Relaxed structures: amorphous C56B35H9 at 2.450 g/cm³

A learned potential made each cell by melting and quenching, and DFT then relaxed it at 0 K.

A cell of the glass, at a fixed density (B38C61H10), relaxed in r2SCAN+rVV10:
109
Lattice="9.2124 0 0 0 9.2124 0 0 0 9.2124" pbc="T T T"
B 7.059 7.37 0.043
C 0.563 6.761 0.135
C 3.994 4.942 0.201
C 5.386 5.342 0.153
C 1.506 5.557 0.326
B 8.278 6.306 0.316
C 4.512 2.438 0.403
C 3.471 3.551 0.361
C 8.977 3.713 0.369
C 6.38 4.41 0.432
C 5.995 2.925 0.521
C 7.867 4.802 0.623
B 1.039 8.184 0.646
C 2.602 8.228 0.876
C 1.349 1.713 0.972
C 3.422 0.33 1.083
B 0.346 0.464 1.068
B 7.035 0.41 1.378
H 6.36 2.551 1.484
C 0.493 2.945 1.539
C 3.692 2.708 1.653
C 2.654 1.482 1.803
C 1.652 5.179 1.84
H 4.474 6.67 1.785
C 8.368 0.889 1.997
C 4.474 9.199 2.1
C 5.779 0.309 2.236
B 7.564 5.002 2.172
H 6.97 7.59 2.206
C 1.319 3.936 2.319
B 2.339 7.683 2.392
C 8.698 2.317 2.512
C 2.266 6.126 2.806
B 4.039 6.295 2.816
B 7.242 6.559 2.788
H 8.348 0.218 2.882
C 4.387 3.216 2.902
B 7.737 3.484 3.009
C 2.264 1.121 3.225
H 0.029 2.103 3.426
B 3.847 8.659 3.44
B 6.136 3.464 3.501
B 4.71 4.676 3.473
B 5.651 6.177 3.498
B 5.223 0.753 3.607
C 2.235 8.851 3.553
C 1.745 3.519 3.661
B 8.509 6.898 3.768
C 4.998 2.309 3.858
H 8.387 4.032 4.027
C 2.114 2.229 4.098
C 2.06 5.741 4.246
B 4.473 7.24 4.33
H 7.185 0.202 4.478
B 6.978 6.29 4.589
H 0.425 0.885 4.726
B 7.351 3.599 4.711
C 1.756 4.488 4.728
B 6.02 4.788 4.66
C 0.155 7.692 4.716
C 4.867 8.772 4.731
C 1.666 8.175 4.886
C 4.588 4.598 5.196
B 2.524 6.868 5.177
B 4.783 3.001 5.303
B 6.479 8.918 5.324
B 4.039 6.02 5.545
B 8.487 6.32 5.454
H 4.171 9.081 5.506
C 0.851 1.063 5.715
B 2.022 2.265 5.708
C 7.019 7.361 5.766
B 8.454 7.991 5.931
C 1.696 9.169 6.02
B 7.598 2.768 6.142
C 1.646 3.824 6.174
B 7.213 1.062 6.43
C 4.783 2.08 6.523
B 8.887 1.549 6.579
C 2.953 6.549 6.697
H 6.532 7.04 6.691
B 5.604 0.712 6.806
C 3.3 2.236 6.867
B 9.156 5.693 6.878
B 6.219 2.444 7.162
C 8.688 3.123 7.247
C 0.478 4.259 7.206
C 2.512 9.067 7.183
C 2.809 3.717 7.261
C 8.89 8.121 7.385
B 3.133 5.238 7.493
C 2.9 7.75 7.532
C 0.088 6.889 7.883
B 8.475 0.244 8.034
C 2.853 1.177 7.99
B 6.711 0.863 8.221
B 0.17 1.708 8.223
B 5.124 9.193 8.381
C 6.83 2.38 8.64
C 8.297 2.776 8.643
C 1.687 1.941 8.69
C 2.193 3.368 8.651
C 0.984 4.297 8.775
C 4.752 7.705 8.791
C 4.033 1.004 9.045
C 3.281 7.376 8.953
C 2.984 5.883 9.082
C 5.685 6.741 9.071
C 7.071 8.931 9.186

A cell of the glass, at a fixed density (B37C59H9), relaxed in r2SCAN+rVV10:
105
Lattice="9.1159 0 0 0 9.1159 0 0 0 9.1159" pbc="T T T"
C 5.314 2.463 0.02
C 8.983 3.615 0.045
B 5.8 5.603 0.015
C 5.594 7.315 0.231
C 2.372 4.398 0.358
B 0.038 2.097 0.501
C 0.194 5.884 0.503
H 7.647 0.398 0.66
C 7.695 1.486 0.723
B 3.531 5.374 0.818
C 6.846 6.694 0.796
B 2.268 0.331 0.935
H 8.533 3.811 1.042
B 4.1 0.342 1.083
C 3.279 6.905 1.09
C 4.958 4.773 1.167
C 1.102 1.292 1.258
C 5.065 3.208 1.321
C 4.55 7.837 1.255
C 0.803 8.859 1.266
B 2.115 4.311 1.931
C 6.867 6.069 2.021
B 0.328 6.314 1.994
B 3.848 2.527 2.143
C 7.506 1.935 2.194
B 6.318 2.954 2.277
C 0.085 7.982 2.258
C 4.216 1.1 2.48
C 5.661 5.348 2.496
C 2.54 7.009 2.453
B 1.704 8.38 2.573
C 1.271 1.806 2.693
C 2.372 2.978 2.655
C 1.697 5.682 2.689
C 8.127 5.702 2.661
C 4.884 7.872 2.829
B 8.866 2.231 3.136
C 6.276 4.186 3.221
C 8.226 8.478 3.222
B 7.502 0.768 3.265
B 7.837 4.346 3.279
B 4.967 6.409 3.429
C 3.636 7.231 3.408
C 1.832 0.587 3.508
B 5.094 0.193 3.618
H 2.58 3.167 3.735
B 3.346 0.739 3.772
C 8.842 3.583 4.159
C 1.569 5.335 4.177
C 8.162 6.167 4.179
C 7.774 7.57 4.251
C 6.398 0.975 4.392
B 5.736 3.576 4.447
H 1.321 0.463 4.466
C 0.985 4.054 4.646
H 2.535 5.444 4.683
C 8.202 2.449 4.812
H 7.383 5.651 4.759
H 5.366 6.384 4.767
C 3.389 7.754 4.787
C 6.658 2.421 4.947
C 4.009 0.04 4.971
B 0.362 5.929 4.999
H 2.346 7.717 5.108
C 4.547 3.812 5.448
B 4.264 6.687 5.414
C 7.009 7.835 5.397
B 7.016 0.184 5.532
C 8.852 1.737 5.883
B 1.569 3.341 5.925
B 4.511 0.305 6.316
C 1.059 1.972 6.308
H 8.026 4.104 6.282
B 3.648 4.705 6.31
C 6.344 2.679 6.441
C 0.369 6.132 6.534
C 8.03 0.792 6.573
C 4.926 3.069 6.561
B 6.707 7.095 6.737
C 4.016 6.175 6.86
B 1.569 6.912 6.92
C 7.205 3.917 6.97
C 2.349 4.104 7.005
B 8.177 6.471 7.294
C 1.636 1.224 7.374
B 6.629 1.463 7.377
B 1.278 5.133 7.442
B 6.83 5.39 7.54
C 2.869 6.914 7.49
C 8.675 9.041 7.507
C 5.216 0.392 7.61
B 5.369 6.427 7.651
C 0.883 0.125 7.89
B 7.736 7.94 7.933
B 4.345 2.982 8.017
B 6.016 8.157 8.053
B 2.864 1.814 8.185
C 2.854 3.421 8.332
B 7.68 3.395 8.33
C 4.379 1.21 8.685
C 6.783 2.169 8.827
B 2.532 7.402 8.908
C 0.929 4.808 8.972
B 8.037 6.437 8.959
C 1.442 8.475 9.034

A cell of the glass, at a fixed density (B38C61H10), relaxed in r2SCAN+rVV10:
109
Lattice="9.2124 0 0 0 9.2124 0 0 0 9.2124" pbc="T T T"
C 5.415 4.589 0.177
H 2.813 5.865 0.261
H 4.489 5.125 0.411
B 8.799 6.125 0.394
C 6.501 7.271 0.429
C 9.109 4.583 0.463
C 1.275 7.3 0.546
C 6.332 0.758 0.557
B 7.718 1.534 0.689
C 3.789 7.857 0.671
B 2.294 1.495 0.794
B 5.661 2.174 0.791
C 2.62 6.762 0.887
H 0.812 4.442 1.067
H 4.279 1.471 1.23
C 0.824 1.592 1.211
B 7.047 8.595 1.214
B 7.856 4.238 1.439
C 6.334 4.763 1.402
B 6.366 6.27 1.623
C 0.157 7.081 1.557
C 3.402 1.633 1.846
C 8.538 8.397 1.841
C 7.472 2.476 1.917
B 0.541 0.211 2.073
C 4.313 8.361 2.104
B 5.692 0.061 2.169
C 6.015 2.582 2.263
B 0.696 2.776 2.303
B 2.415 6.118 2.307
B 3.159 0.124 2.618
C 8.452 3.2 2.633
C 5.734 4.03 2.625
C 0.906 6.407 2.746
B 3.308 3.082 2.82
C 4.265 4.328 2.782
C 3.8 5.636 2.801
B 4.696 6.945 2.768
B 7.004 8.206 2.928
C 6.264 6.833 3.096
C 1.666 8.996 3.094
C 5.505 1.405 3.151
C 3.971 1.614 3.29
C 1.795 3.322 3.274
C 8.13 4.407 3.316
B 0.303 5.227 3.58
B 1.632 7.556 3.685
C 6.654 4.451 3.863
C 7.965 8.773 3.943
C 6.427 5.906 4.179
B 6.571 1.774 4.276
B 1.552 0.683 4.392
C 7.912 0.953 4.384
C 1.485 2.251 4.369
C 1.436 4.487 4.377
B 3.036 1.545 4.58
B 6.207 3.321 4.922
C 8.601 7.976 4.968
H 4.824 9 4.995
B 0.096 1.43 5.086
C 2.194 7.106 5.053
B 2.288 5.549 5.301
B 1.044 3.349 5.351
B 0.648 7.2 5.446
C 6.702 6.321 5.478
B 8.209 6.531 5.667
C 3.932 1.536 5.781
B 7.968 9.195 5.886
C 4.773 0.35 5.957
B 2.022 0.392 6
C 5.251 3.733 6.092
H 4.829 4.735 6.069
C 2.512 8.143 6.212
C 0.167 6.199 6.462
C 8.77 1.19 6.564
C 4.109 2.738 6.576
B 6.084 7.133 6.636
B 6.13 0.462 6.698
B 4.015 8.323 6.651
C 7.789 2.183 6.941
C 0.579 3.649 6.898
B 1.068 5.113 6.937
C 2.655 5.077 6.877
C 6.959 8.447 7.002
C 6.521 1.83 7.135
C 1.722 2.798 7.125
C 2.942 3.554 7.109
H 7.764 4.349 7.052
C 8.355 3.464 7.297
C 1.792 1.315 7.411
C 4.748 7.105 7.418
B 5.518 2.907 7.452
B 3.298 6.405 7.459
C 2.408 7.732 7.711
C 0.345 0.91 7.848
C 8.023 8.071 7.942
H 7.298 6.051 7.99
C 0.04 8.674 8.12
B 3.846 2.568 8.254
C 2.888 1.196 8.536
H 5.86 5.106 8.543
C 1.16 7.878 8.541
C 7.678 6.803 8.7
B 3.18 8.827 8.738
H 6.027 0.35 8.816
B 8.88 3.339 8.768
C 5.125 3.164 8.965
B 5.056 7.398 8.99
C 9.088 1.781 9.167

A cell of the glass, at a fixed density (B38C61H10), relaxed in r2SCAN+rVV10:
109
Lattice="9.2124 0 0 0 9.2124 0 0 0 9.2124" pbc="T T T"
B 7.669 7.741 0.357
H 6.09 0.769 1.054
B 7.843 6.16 1.063
B 0.089 7.162 1.063
H 3.794 1.202 1.49
H 4.009 5.849 1.492
H 7.743 8.759 1.52
H 3.951 8.71 1.8
B 1.225 1.259 1.877
H 1.955 6.987 2.012
C 6.387 1.073 2.066
B 6.712 2.612 2.229
C 3.884 0.473 2.286
C 0.985 7.424 2.298
C 7.588 0.23 2.37
C 7.179 5.645 2.407
B 5.781 4.913 2.526
C 4.377 5.611 2.49
C 8.056 3.187 2.611
B 9 0.667 2.726
B 0.097 2.278 2.676
B 1.141 8.907 2.688
B 8.384 4.663 2.847
B 2.489 0.623 2.939
C 5.162 0.763 2.973
B 3.202 4.827 3.028
C 5.686 3.527 3.23
C 4.395 6.886 3.202
B 1.787 2.166 3.298
C 0.533 5.188 3.334
C 2.638 3.436 3.383
C 1.82 4.664 3.398
H 3.452 7.386 3.415
B 6.969 6.769 3.481
C 0.579 6.685 3.584
C 5.547 7.398 3.629
B 7.616 8.63 3.654
B 5.23 2.025 3.834
B 7.063 3.177 3.922
B 5.669 8.879 3.889
B 4.184 3.289 4.009
B 0.329 1.77 4.187
H 1.424 6.864 4.238
B 8.469 7.287 4.274
B 1.637 0.749 4.389
C 6.789 0.116 4.901
B 6.458 1.638 5.077
B 8.234 8.826 5.233
B 7.484 6.234 5.252
B 4.736 2.121 5.419
C 7.469 2.705 5.428
B 5.668 8.223 5.518
B 0.129 0.781 5.619
C 8.904 2.326 5.577
C 4.263 8.83 5.83
C 3.866 0.954 5.854
C 4.386 3.55 5.852
B 6.935 4.084 5.875
C 0.667 3.286 6.047
C 5.423 4.485 5.96
C 5.044 5.836 6.037
C 6.12 6.783 5.966
C 1.511 0.301 6.08
C 2.484 1.371 6.06
C 2.044 2.832 6.13
C 3.689 6.228 6.087
B 8.646 7.451 6.125
B 3.3 7.708 6.085
C 3.013 3.871 6.157
C 0.277 4.676 6.215
C 8.062 5.063 6.207
C 2.663 5.25 6.202
C 1.864 8.105 6.214
C 1.293 5.673 6.297
C 0.918 7.062 6.29
B 7.406 6.405 6.938
H 5.938 0.035 6.971
H 7.579 0.689 7.085
C 6.849 9.207 7.541
B 7.816 7.924 7.708
B 6.971 1.204 8.599
C 5.795 2.155 8.674
B 6.989 6.318 8.707
C 4.026 0.166 8.755
C 4.419 1.673 8.756
C 6.236 3.5 8.839
C 0.84 7.244 8.849
C 9.022 8.296 8.773
C 0.163 0.512 8.929
C 8.431 1.546 8.895
C 7.705 3.856 8.906
C 5.202 4.524 8.911
C 8.092 5.212 8.94
C 5.512 5.903 8.875
C 4.525 6.914 8.925
C 2.243 7.59 8.904
C 4.939 8.291 8.852
B 6.42 8.593 8.937
C 2.668 8.972 8.877
C 3.43 2.693 9.005
C 8.799 2.915 8.979
C 3.818 4.086 9.012
B 0.334 5.752 9.043
C 3.158 6.513 8.974
B 1.624 0.859 9.095
C 2.022 2.327 9.147
C 1.003 3.341 9.134
C 2.793 5.092 9.073
C 1.419 4.696 9.165

A cell of the glass, at a fixed density (B38C61H10), relaxed in r2SCAN+rVV10:
109
Lattice="9.2124 0 0 0 9.2124 0 0 0 9.2124" pbc="T T T"
C 3.442 5.698 0.036
C 7.319 1.993 0.08
B 4.99 5.762 0.089
C 2.311 6.664 0.107
B 5.851 1.568 0.276
H 8.642 5.273 0.334
B 7.393 7.22 0.547
B 2.798 0.585 0.782
B 8.092 3.127 0.75
B 0.669 3.731 0.835
C 2.203 3.569 0.882
C 8.627 8.094 1.02
B 1.269 1.069 1.104
C 2.59 2.117 1.053
C 5.868 5.226 1.206
B 4.277 9.002 1.246
B 3.15 4.736 1.26
C 2.025 7.259 1.443
C 6.914 6.068 1.472
C 5.193 1.121 1.601
B 0.495 7.032 1.638
H 4.398 3.581 1.664
B 2.102 8.758 1.84
B 3.76 1.613 2.01
C 8.984 3.142 2.023
B 5.382 4.124 2.177
C 4.242 7.733 2.239
C 3.173 6.866 2.327
B 8.547 8.923 2.349
C 0.478 0.779 2.459
C 0.048 6.081 2.746
C 6.079 0.928 2.76
C 3.309 5.477 2.766
B 7.675 5.787 2.773
C 0.197 2.099 2.936
B 8.875 4.498 2.874
C 5.387 7.512 3.091
B 6.387 8.696 3.18
H 2.438 5.108 3.296
C 1.609 9.037 3.294
C 6.288 3.397 3.437
C 3.401 1.779 3.54
C 6.643 1.954 3.472
C 4.629 5.189 3.48
C 7.845 8.525 3.715
C 4.917 3.798 3.828
C 5.552 6.298 3.756
B 7.424 4.43 3.918
B 8.205 7.023 3.954
C 2.694 0.588 4.127
C 0.557 6.559 4.103
H 3.51 9.05 4.141
C 1.259 7.893 4.236
C 3.973 2.745 4.322
C 6.948 5.98 4.294
B 0.299 2.485 4.39
C 9.017 4.082 4.436
C 7.607 1.699 4.538
H 1.781 4.794 4.61
C 7.912 0.298 4.839
C 0.806 5.201 4.896
H 2.999 6.695 5.107
B 7.892 3.088 5.321
H 5.763 8.599 5.255
C 2.111 0.613 5.525
C 0.948 1.711 5.589
C 1.643 8.312 5.597
B 7.226 5.759 5.832
B 4.113 2.367 5.857
H 0.123 1.146 5.968
C 2.734 7.262 6.03
C 8.274 9.059 6.134
B 0.791 5.601 6.34
C 5.399 8.671 6.287
B 4.299 7.506 6.37
B 0.348 8.303 6.504
B 4.906 0.937 6.609
B 3.186 1.129 6.584
C 1.204 2.637 6.719
H 0.706 3.613 6.701
C 5.968 5.37 6.666
B 2.706 2.759 6.843
C 7.433 3.295 6.839
C 8.493 5.692 6.775
C 4.713 6.12 6.933
C 6.113 3.993 7.021
C 2.094 6.17 6.997
C 7.662 0.504 7.334
B 6.64 8.514 7.276
B 7.271 1.971 7.627
B 4.948 3.148 7.55
C 3.531 3.754 7.593
B 8.326 4.391 7.628
B 3.416 5.321 7.562
B 8.319 6.927 7.668
C 0.439 7.758 7.937
C 3.929 0.847 7.959
C 1.282 2.1 8.099
C 5.739 6.292 8.052
C 5.035 1.707 8.187
C 1.589 6.863 8.191
C 6.855 7.271 8.256
H 3.169 8.173 8.563
B 8.27 0.998 8.685
B 2.476 2.883 8.73
C 0.618 1.14 8.908
C 3.675 9.047 8.939
B 0.131 8.795 8.997
C 8.744 4.275 9.097

A cell of the glass, at a fixed density (B37C59H9), relaxed in r2SCAN+rVV10:
105
Lattice="9.1159 0 0 0 9.1159 0 0 0 9.1159" pbc="T T T"
B 1.049 0.581 0.083
C 4.37 6.034 0.122
B 0.012 6.443 0.076
B 1.281 2.699 0.236
C 6.424 4.519 0.153
B 6.957 0.516 0.366
C 7.759 7.116 0.406
C 3.5 0.463 0.621
B 0.957 5.178 0.556
B 3.191 2.063 0.723
C 4.839 4.809 0.699
C 3.132 6.581 0.721
B 6.983 3.213 0.794
C 0.765 0.798 1.616
C 1.445 2.138 1.615
B 2.451 5.313 1.578
H 5.12 8.902 1.685
C 3.912 4.337 1.833
C 4.003 8.91 1.819
H 5.795 2.624 1.94
B 3.836 7.406 1.861
B 6.829 0.254 2.036
B 7.601 7.016 1.951
H 1.438 0.063 2.083
C 3.589 2.881 2.08
H 8.787 5.098 2.179
C 6.862 2.879 2.266
B 8.725 0.913 2.67
C 8.232 5.841 2.741
H 0.06 8.205 2.801
C 7.339 1.575 2.885
C 2.17 2.585 2.899
C 6.863 8.073 2.867
B 3.693 5.318 2.972
C 4.375 6.688 3.043
C 3.794 0.448 3.113
B 4.287 1.946 3.112
C 6.579 3.897 3.319
B 1.933 5.223 3.397
B 7.031 5.294 3.504
B 5.8 7.085 3.463
C 8.963 8.855 3.664
C 1.523 3.691 3.769
B 2.53 1.201 3.851
H 3.154 4.931 4.034
C 6.572 1.298 4.11
B 8.86 6.327 4.084
C 1.279 6.496 4.147
B 1.231 8.047 4.198
C 7.664 8.345 4.238
C 5.361 2.119 4.297
C 5.826 3.492 4.346
C 4.225 7.498 4.338
C 3.961 8.865 4.336
B 1.038 0.529 4.498
C 6.478 6.251 4.606
C 6.905 0.272 4.966
C 0.952 3.303 4.952
C 7.773 7.02 5.013
H 3.213 3.373 5.058
C 3.492 0.807 5.318
C 0.679 1.869 5.416
B 5.075 4.275 5.436
C 4.228 6.592 5.464
H 8.713 1.838 5.616
C 4.603 1.865 5.587
C 5.436 5.79 5.597
B 1.647 6.783 5.643
H 7.643 4.259 5.677
C 3.941 3.264 5.876
B 1.5 8.553 5.893
C 3.029 6.571 6.209
B 0.575 4.173 6.261
C 6.557 0.251 6.355
C 2.6 0.401 6.511
C 8.295 4.648 6.46
C 8.025 7.203 6.535
C 5.693 1.508 6.68
B 1.409 1.424 6.757
B 0.519 7.349 6.842
B 1.851 5.844 7.117
B 3.115 3.378 7.181
B 5.947 5.589 7.168
C 7.669 5.78 7.222
C 7.181 8.354 7.176
B 3.759 7.291 7.323
C 1.826 4.263 7.398
B 6.39 2.646 7.489
C 3.248 8.781 7.674
C 5.921 4.098 7.793
B 4.709 1.492 7.902
C 0.69 1.605 8.13
C 4.996 6.654 8.086
C 1.185 6.871 8.213
B 8.431 1.985 8.336
C 3.757 2.614 8.44
B 5.576 8.129 8.446
C 4.462 0.155 8.536
B 4.663 3.818 8.556
C 7.148 8.321 8.692
C 1.346 4.083 8.772
B 7.373 5.75 8.777
C 7.095 2.016 8.883
C 2.251 7.456 9.008
C 2.347 8.875 9.015
